Relaxed structures from a DFT study of interstitial Cl at the Cd core of the 30° Shockley partial in CdTe (F-43m)

They can include metastable forms and reference structures, such as a clean host or a free molecule. Learned potentials proposed many of the starting structures, and made any amorphous part.

The defect in the dipole's cell (Cd288ClTe288, charge +1), relaxed in r2SCAN:
577
Lattice="24.8616 -22.7179 1.0841 23.4425 22.7179 -1.3517 0 0 18.5481" pbc="T T T"
Cd 17.093 11.788 -0.559
Cd 33.172 11.825 -0.634
Te 27.877 7.075 -0.466
Cd 22.483 8.001 -0.462
Cd 30.541 8.036 -0.53
Te 22.474 10.844 -0.487
Te 30.507 10.867 -0.54
Cd 25.152 11.798 -0.483
Te 17.128 14.641 -0.54
Cd 27.847 15.6 -0.48
Cd 27.953 4.242 -0.375
Te 25.173 14.639 -0.441
Cd 19.817 15.586 -0.449
Te 27.905 18.44 -0.38
Te 19.881 18.432 -0.335
Cd 22.573 19.389 -0.328
Cd 31.084 -3.34 0.072
Te 36.635 -4.206 0.163
Cd 36.603 -7.075 0.298
Cd 14.979 -3.341 0.333
Te 17.761 -8.043 0.353
Cd 12.399 -7.159 0.629
Cd 39.339 -3.326 0.612
Te 12.363 -4.346 0.741
Te 9.72 -8.067 0.769
Cd 7.134 -3.31 0.902
Te 39.554 -0.49 0.922
Te 47.604 -0.486 0.924
Cd 44.927 0.457 1.021
Te 7.281 -0.467 1.073
Cd 4.626 0.511 1.122
Cd 37.065 0.752 1.329
Te 4.892 3.338 1.35
Cd 39.876 4.321 1.34
Te 37.158 3.563 1.397
Cd 7.592 4.282 1.372
Te 7.66 7.124 1.446
Te 39.915 7.146 1.43
Cd 10.366 8.024 1.541
Te 13.126 3.208 1.635
Cd 13.069 11.829 1.624
Te 15.763 7.075 1.713
Cd 34.554 8.079 1.676
Te 34.529 10.904 1.671
Cd 15.774 4.228 1.773
Te 31.899 7.09 1.778
Cd 18.452 8.002 1.802
Cd 26.521 8.017 1.85
Te 18.449 10.85 1.762
Te 26.496 10.855 1.833
Cd 21.131 11.795 1.827
Cd 29.167 11.812 1.784
Te 29.173 14.648 1.831
Te 34.676 -0.561 1.901
Te 21.238 3.293 1.903
Te 29.315 3.285 1.94
Cd 23.918 4.231 1.941
Cd 31.968 4.259 1.865
Te 23.846 7.07 1.859
Te 21.162 14.64 1.863
Cd 23.842 15.596 1.879
Cd 26.592 19.41 1.948
Te 23.913 18.437 1.979
Te 18.753 -0.492 2.091
Te 26.838 -0.491 2.147
Cd 13.642 0.391 2.131
Cd 21.425 0.461 2.091
Cd 29.507 0.455 2.144
Te 24.363 -4.259 2.35
Cd 27.038 -3.323 2.338
Te 32.471 -4.273 2.402
Cd 35.166 -3.351 2.417
Cd 18.99 -3.316 2.402
Cd 24.386 -18.451 2.484
Te 24.468 -15.613 2.55
Cd 27.15 -14.661 2.517
Te 27.172 -11.819 2.523
Cd 29.855 -10.882 2.534
Te 21.775 -8.036 2.534
Te 29.839 -8.038 2.472
Cd 24.449 -7.096 2.468
Cd 32.526 -7.122 2.527
Te 21.708 -19.423 2.568
Cd 19.149 -14.639 2.649
Te 35.247 -11.838 2.604
Cd 21.813 -10.871 2.575
Te 37.947 -8.025 2.639
Te 16.353 -4.298 2.613
Te 19.138 -11.812 2.682
Cd 16.414 -7.124 2.68
Cd 13.77 -10.9 2.869
Te 13.755 -8.079 2.925
Cd 40.644 -7.116 2.855
Te 40.698 -4.262 2.941
Cd 8.399 -7.106 3.095
Cd 11.092 -3.294 3.079
Cd 43.402 -3.287 3.058
Te 8.43 -4.276 3.204
Te 11.162 -0.474 3.265
Te 43.456 -0.451 3.274
Cd 8.559 0.576 3.388
Te 3.348 -0.467 3.463
Cd 0.675 0.476 3.503
Cd 40.67 0.459 3.454
Te 41.104 3.286 3.664
Te 8.955 3.372 3.695
Cl 37.564 1.003 3.819
Cd 38.567 8.072 3.764
Cd 11.707 4.25 3.861
Cd 36.028 4.212 3.943
Te 11.701 7.093 3.884
Te 35.921 7.081 3.938
Cd 14.399 8.006 4.024
Te 14.409 10.865 3.956
Cd 33.175 11.844 3.987
Te 17.212 3.31 4.106
Te 33.358 3.283 4.149
Te 19.817 7.086 4.133
Cd 30.544 8.031 4.096
Te 22.479 10.86 4.147
Te 30.514 10.866 4.091
Cd 17.1 11.788 4.076
Te 17.131 14.638 4.086
Cd 27.953 4.239 4.245
Cd 19.89 4.251 4.213
Te 27.877 7.075 4.165
Cd 22.5 8.021 4.173
Cd 25.157 11.809 4.151
Te 25.177 14.649 4.193
Cd 19.816 15.589 4.177
Cd 27.851 15.612 4.154
Cd 33.603 0.462 4.34
Te 25.284 3.292 4.267
Te 19.883 18.435 4.273
Te 27.912 18.452 4.256
Cd 22.574 19.392 4.3
Te 22.788 -0.482 4.431
Te 30.913 -0.488 4.449
Cd 25.459 0.459 4.438
Cd 17.552 0.51 4.457
Te 14.934 -0.502 4.553
Te 20.337 -4.259 4.727
Te 28.412 -4.256 4.665
Cd 23.003 -3.311 4.657
Cd 31.093 -3.319 4.702
Te 25.732 -19.404 4.786
Cd 28.417 -18.438 4.761
Te 28.499 -15.598 4.83
Cd 25.824 -10.877 4.839
Te 25.803 -8.036 4.788
Cd 28.482 -7.098 4.784
Te 36.627 -4.155 4.799
Cd 20.344 -18.473 4.879
Cd 23.127 -14.667 4.87
Cd 31.19 -14.656 4.858
Te 23.147 -11.827 4.889
Te 31.219 -11.808 4.854
Cd 33.915 -10.886 4.925
Te 33.922 -8.024 4.853
Cd 20.422 -7.094 4.85
Cd 36.599 -7.029 4.93
Cd 15.027 -3.304 4.929
Te 20.452 -15.632 4.955
Cd 17.794 -10.88 5.011
Te 17.759 -8.05 4.997
Te 15.121 -11.822 5.173
Cd 12.414 -7.141 5.252
Te 12.411 -4.32 5.343
Cd 39.36 -3.404 5.301
Te 9.732 -8.05 5.399
Cd 7.141 -3.292 5.533
Te 47.598 -0.483 5.525
Cd 44.916 0.454 5.547
Cd 12.466 0.397 5.68
Te 7.37 -0.455 5.753
Cd 4.696 0.499 5.795
Te 39.849 -0.643 5.962
Te 4.905 3.335 5.99
Cd 7.607 4.276 6.023
Cd 39.913 4.353 6.01
Te 7.667 7.119 6.1
Te 39.933 7.168 6.074
Te 13.018 3.204 6.167
Cd 10.378 8 6.23
Cd 34.558 8.076 6.222
Te 15.732 7.005 6.347
Te 34.532 10.902 6.281
Cd 13.061 11.833 6.258
Cd 37.418 0.688 6.354
Te 37.251 3.506 6.418
Cd 15.731 4.128 6.378
Cd 31.981 4.248 6.442
Te 31.907 7.083 6.399
Cd 18.412 7.972 6.438
Te 18.435 10.826 6.4
Cd 29.171 11.818 6.409
Te 21.251 3.298 6.545
Te 23.852 7.078 6.494
Cd 26.527 8.024 6.478
Te 26.499 10.862 6.465
Cd 21.116 11.782 6.462
Te 21.152 14.63 6.493
Te 29.178 14.655 6.462
Cd 23.833 15.588 6.513
Te 29.321 3.29 6.56
Cd 23.926 4.241 6.574
Te 23.903 18.431 6.609
Cd 26.581 19.403 6.581
Cd 29.509 0.459 6.728
Te 18.826 -0.497 6.792
Te 26.84 -0.485 6.76
Te 34.906 -0.47 6.762
Cd 21.483 0.471 6.764
Te 24.367 -4.253 6.979
Te 32.495 -4.245 7.034
Cd 18.987 -3.333 7.047
Cd 27.043 -3.317 6.971
Cd 24.38 -18.45 7.097
Cd 27.149 -14.653 7.144
Te 29.852 -8.023 7.107
Cd 24.452 -7.09 7.101
Cd 35.183 -3.306 7.083
Te 21.704 -19.427 7.171
Te 24.469 -15.611 7.179
Te 27.177 -11.811 7.156
Cd 21.821 -10.861 7.21
Cd 29.86 -10.87 7.163
Te 21.778 -8.027 7.168
Cd 32.54 -7.097 7.153
Cd 19.17 -14.631 7.284
Te 35.247 -11.854 7.257
Te 19.148 -11.805 7.321
Te 37.944 -8.024 7.266
Cd 16.41 -7.101 7.315
Te 16.338 -4.278 7.258
Cd 13.768 -10.886 7.496
Cd 40.662 -7.191 7.514
Te 13.751 -8.064 7.561
Te 40.738 -4.347 7.617
Cd 8.405 -7.097 7.726
Cd 43.43 -3.367 7.704
Cd 11.124 -3.338 7.679
Te 8.443 -4.266 7.835
Te 43.779 -0.537 7.972
Te 11.395 -0.556 8.055
Te 3.304 -0.471 8.07
Cd 0.637 0.488 8.114
Cd 8.71 0.504 8.103
Cd 41.205 0.527 8.166
Te 8.973 3.32 8.344
Te 41.227 3.343 8.315
Cd 38.587 8.1 8.394
Cd 11.737 4.097 8.531
Te 11.719 6.986 8.542
Cd 35.842 4.477 8.649
Te 35.881 7.265 8.595
Cd 14.387 7.989 8.649
Te 14.403 10.849 8.585
Cd 33.172 11.824 8.602
Te 17.148 3.274 8.744
Cd 30.544 8.033 8.71
Te 30.508 10.865 8.72
Cd 17.098 11.758 8.723
Te 33.281 3.328 8.811
Cd 19.842 4.211 8.837
Te 19.797 7.055 8.761
Te 27.877 7.08 8.795
Cd 22.478 8.003 8.802
Te 22.471 10.846 8.78
Cd 25.148 11.801 8.782
Te 17.145 14.608 8.751
Te 25.17 14.642 8.825
Cd 19.831 15.559 8.826
Cd 27.844 15.604 8.785
Te 25.289 3.296 8.898
Cd 27.955 4.246 8.86
Te 19.911 18.404 8.935
Te 27.902 18.443 8.886
Cd 22.597 19.376 8.949
Te 14.674 -0.598 9.023
Cd 17.356 0.454 9.022
Cd 33.478 0.508 9.02
Te 22.831 -0.485 9.085
Te 30.849 -0.495 9.08
Cd 25.496 0.467 9.072
Te 28.415 -4.252 9.301
Cd 23.016 -3.317 9.293
Cd 31.101 -3.329 9.334
Te 25.72 -19.396 9.41
Cd 28.407 -18.433 9.383
Te 25.808 -8.027 9.424
Cd 28.488 -7.094 9.419
Te 20.35 -4.259 9.368
Te 36.634 -4.177 9.44
Cd 20.462 -18.433 9.519
Te 28.49 -15.593 9.461
Cd 23.161 -14.647 9.508
Cd 31.175 -14.641 9.488
Te 23.16 -11.81 9.526
Te 31.215 -11.795 9.488
Cd 25.838 -10.867 9.477
Te 33.92 -8.007 9.486
Cd 20.43 -7.092 9.49
Te 20.485 -15.601 9.597
Cd 17.8 -10.867 9.643
Cd 33.907 -10.864 9.554
Te 17.763 -8.04 9.626
Cd 36.608 -7.052 9.57
Cd 14.976 -3.342 9.603
Te 15.123 -11.796 9.806
Cd 12.397 -7.159 9.897
Cd 39.353 -3.381 9.898
Te 9.718 -8.068 10.029
Te 12.36 -4.346 10.012
Cd 7.131 -3.307 10.168
Te 47.709 -0.503 10.211
Te 7.281 -0.465 10.343
Te 39.629 -0.515 10.328
Cd 45.07 0.474 10.302
Cd 4.626 0.515 10.387
Te 4.889 3.342 10.616
Cd 7.59 4.283 10.643
Cd 39.974 4.376 10.638
Te 7.66 7.126 10.718
Te 39.928 7.182 10.708
Cd 37.241 0.774 10.823
Cd 10.366 8.026 10.815
Te 13.124 3.208 10.907
Te 37.265 3.526 10.918
Cd 34.508 8.146 10.917
Te 34.516 10.957 10.935
Cd 13.072 11.827 10.894
Cd 15.774 4.226 11.046
Te 15.763 7.072 10.986
Te 31.876 7.115 11.046
Te 18.454 10.838 11.048
Cd 29.163 11.819 11.04
Cd 31.908 4.288 11.099
Te 23.839 7.074 11.126
Cd 18.455 7.991 11.08
Cd 26.512 8.024 11.105
Te 26.492 10.861 11.099
Cd 21.137 11.782 11.104
Te 21.172 14.627 11.144
Te 29.171 14.654 11.097
Te 21.231 3.294 11.17
Te 29.275 3.295 11.202
Cd 23.908 4.236 11.195
Cd 23.852 15.584 11.157
Cd 26.604 19.406 11.225
Te 23.927 18.426 11.26
Te 18.746 -0.491 11.36
Te 26.83 -0.49 11.408
Te 34.853 -0.49 11.375
Cd 13.642 0.391 11.4
Cd 21.417 0.463 11.351
Cd 29.489 0.468 11.379
Te 24.367 -4.254 11.622
Cd 27.042 -3.321 11.608
Te 29.854 -8.02 11.746
Cd 24.454 -7.091 11.74
Te 32.496 -4.243 11.676
Cd 18.99 -3.314 11.674
Cd 35.194 -3.345 11.723
Te 21.756 -19.41 11.835
Cd 24.431 -18.438 11.753
Te 24.487 -15.601 11.823
Cd 27.167 -14.649 11.79
Te 27.184 -11.807 11.796
Cd 21.822 -10.862 11.848
Cd 29.867 -10.867 11.807
Te 21.78 -8.029 11.807
Cd 32.543 -7.1 11.798
Cd 19.173 -14.623 11.919
Te 35.248 -11.835 11.877
Te 37.952 -8.025 11.906
Te 16.352 -4.294 11.884
Te 19.145 -11.798 11.957
Cd 16.415 -7.119 11.951
Cd 13.77 -10.888 12.137
Cd 40.654 -7.141 12.135
Te 13.755 -8.068 12.197
Te 40.72 -4.282 12.227
Cd 43.433 -3.357 12.331
Cd 11.091 -3.291 12.349
Cd 8.396 -7.099 12.352
Te 8.427 -4.27 12.472
Te 11.161 -0.471 12.538
Te 43.636 -0.51 12.56
Cd 41.012 0.514 12.635
Te 3.388 -0.473 12.747
Cd 8.556 0.575 12.661
Cd 0.728 0.484 12.805
Te 41.207 3.325 12.943
Te 8.952 3.372 12.967
Cd 38.58 8.1 13.039
Cd 11.705 4.248 13.134
Cd 35.838 4.416 13.215
Te 11.701 7.092 13.157
Te 35.885 7.218 13.207
Te 14.411 10.862 13.227
Cd 33.152 11.884 13.25
Cd 14.4 8.002 13.297
Te 17.213 3.311 13.381
Te 33.257 3.334 13.426
Te 19.82 7.083 13.413
Te 27.853 7.087 13.432
Cd 30.51 8.059 13.356
Te 22.484 10.856 13.428
Te 30.5 10.889 13.359
Cd 17.101 11.784 13.357
Cd 25.162 11.804 13.428
Te 17.137 14.636 13.372
Cd 27.857 15.608 13.431
Te 25.251 3.293 13.531
Cd 19.893 4.248 13.49
Cd 27.908 4.255 13.501
Cd 22.504 8.016 13.451
Te 25.183 14.644 13.474
Cd 19.829 15.568 13.459
Te 27.917 18.448 13.538
Te 19.902 18.415 13.563
Cd 22.592 19.379 13.581
Te 22.764 -0.487 13.695
Te 30.84 -0.496 13.713
Cd 17.553 0.51 13.731
Cd 25.428 0.461 13.687
Cd 33.462 0.525 13.665
Te 14.935 -0.5 13.822
Te 28.412 -4.254 13.939
Cd 23 -3.314 13.929
Cd 28.435 -18.434 14.038
Te 20.333 -4.258 14
Cd 31.095 -3.33 13.977
Te 25.751 -19.397 14.067
Te 28.506 -15.594 14.106
Cd 23.153 -14.651 14.145
Cd 31.196 -14.654 14.133
Te 31.22 -11.806 14.128
Cd 25.834 -10.87 14.113
Te 25.806 -8.03 14.061
Te 33.919 -8.023 14.127
Cd 20.423 -7.092 14.123
Cd 28.486 -7.096 14.057
Te 36.628 -4.186 14.085
Cd 20.449 -18.435 14.157
Te 20.475 -15.604 14.232
Te 23.156 -11.814 14.163
Cd 33.916 -10.886 14.199
Cd 36.604 -7.063 14.208
Cd 15.028 -3.302 14.202
Cd 17.797 -10.87 14.284
Te 17.758 -8.043 14.271
Te 15.119 -11.8 14.447
Cd 12.415 -7.133 14.525
Cd 39.342 -3.367 14.54
Te 12.411 -4.312 14.615
Te 9.724 -8.017 14.668
Cd 7.146 -3.296 14.811
Te 47.641 -0.496 14.815
Te 39.605 -0.503 14.916
Cd 44.986 0.472 14.882
Te 7.382 -0.458 15.034
Cd 12.47 0.398 14.952
Cd 4.709 0.498 15.09
Te 4.91 3.334 15.273
Cd 7.611 4.275 15.301
Cd 39.96 4.365 15.278
Te 39.924 7.172 15.343
Te 13.02 3.206 15.441
Te 7.669 7.118 15.376
Cd 37.223 0.771 15.49
Te 37.244 3.526 15.502
Cd 10.381 7.999 15.504
Cd 34.492 8.168 15.498
Cd 13.067 11.825 15.533
Te 15.734 7.006 15.622
Te 34.512 10.975 15.553
Cd 15.734 4.129 15.654
Cd 31.873 4.303 15.719
Te 31.866 7.127 15.668
Cd 18.414 7.973 15.717
Te 18.438 10.827 15.681
Te 26.501 10.86 15.746
Cd 21.12 11.779 15.744
Cd 29.171 11.82 15.695
Te 29.18 14.656 15.743
Te 21.25 3.295 15.825
Te 29.247 3.297 15.824
Te 23.852 7.074 15.775
Cd 26.526 8.023 15.766
Te 21.156 14.628 15.783
Cd 23.837 15.583 15.794
Cd 23.925 4.238 15.86
Te 23.906 18.427 15.899
Cd 26.584 19.398 15.862
Te 26.771 -0.5 16.019
Te 34.832 -0.501 15.99
Cd 21.483 0.469 16.042
Cd 29.415 0.468 15.977
Te 18.824 -0.497 16.068
Cd 27.032 -3.327 16.245
Te 24.356 -4.261 16.252
Te 32.485 -4.246 16.314
Cd 18.987 -3.332 16.322
Cd 24.416 -18.443 16.388
Cd 27.157 -14.65 16.422
Te 27.178 -11.809 16.432
Cd 29.862 -10.87 16.439
Te 21.772 -8.031 16.442
Te 29.85 -8.024 16.382
Cd 24.447 -7.098 16.375
Cd 32.537 -7.102 16.432
Cd 35.184 -3.358 16.372
Te 21.739 -19.416 16.467
Te 24.477 -15.605 16.459
Te 35.25 -11.855 16.53
Cd 21.818 -10.865 16.485
Te 37.951 -8.032 16.542
Te 16.338 -4.273 16.533
Cd 19.169 -14.63 16.562
Te 19.143 -11.805 16.594
Cd 16.412 -7.096 16.591
Cd 13.769 -10.874 16.777
Te 13.751 -8.053 16.836
Cd 40.651 -7.137 16.768
Te 40.714 -4.282 16.855
Cd 8.407 -7.096 17.013
Cd 43.425 -3.355 16.966
Cd 11.128 -3.337 16.956
Te 8.447 -4.264 17.116
Te 43.649 -0.514 17.187
Cd 41.024 0.484 17.247
Te 11.403 -0.555 17.329
Te 3.303 -0.475 17.356
Cd 0.636 0.484 17.423
Cd 8.717 0.502 17.385
Te 8.976 3.32 17.622
Te 41.196 3.305 17.569
Cd 35.764 4.526 17.734
Cd 38.582 8.093 17.68
Cd 11.74 4.098 17.806
Te 11.721 6.987 17.816
Te 35.858 7.304 17.809
Cd 14.389 7.992 17.924
Te 14.404 10.853 17.863
Te 17.151 3.275 18.021
Te 33.225 3.346 18.023
Te 19.801 7.054 18.039
Cd 19.846 4.209 18.119
Cd 33.318 0.529 18.197
Te 25.287 3.291 18.185
Te 14.678 -0.596 18.303
Te 30.729 -0.518 18.312
Cd 17.361 0.455 18.302
Te 22.826 -0.489 18.366
Cd 25.492 0.463 18.365
Te 20.347 -4.262 18.643
Te 28.397 -4.266 18.575
Cd 23.012 -3.321 18.569
Te 25.724 -19.4 18.707
Cd 28.41 -18.436 18.669
Te 28.489 -15.596 18.74
Te 25.796 -8.037 18.698
Cd 28.477 -7.107 18.695
Cd 20.428 -18.448 18.796
Cd 23.145 -14.658 18.784
Cd 31.174 -14.646 18.764
Te 23.15 -11.82 18.8
Te 31.211 -11.802 18.763
Cd 25.828 -10.877 18.752
Cd 33.904 -10.874 18.827
Te 33.912 -8.019 18.762
Cd 20.427 -7.095 18.766
Te 20.469 -15.613 18.871
Cd 17.796 -10.87 18.92
Te 15.121 -11.801 19.079
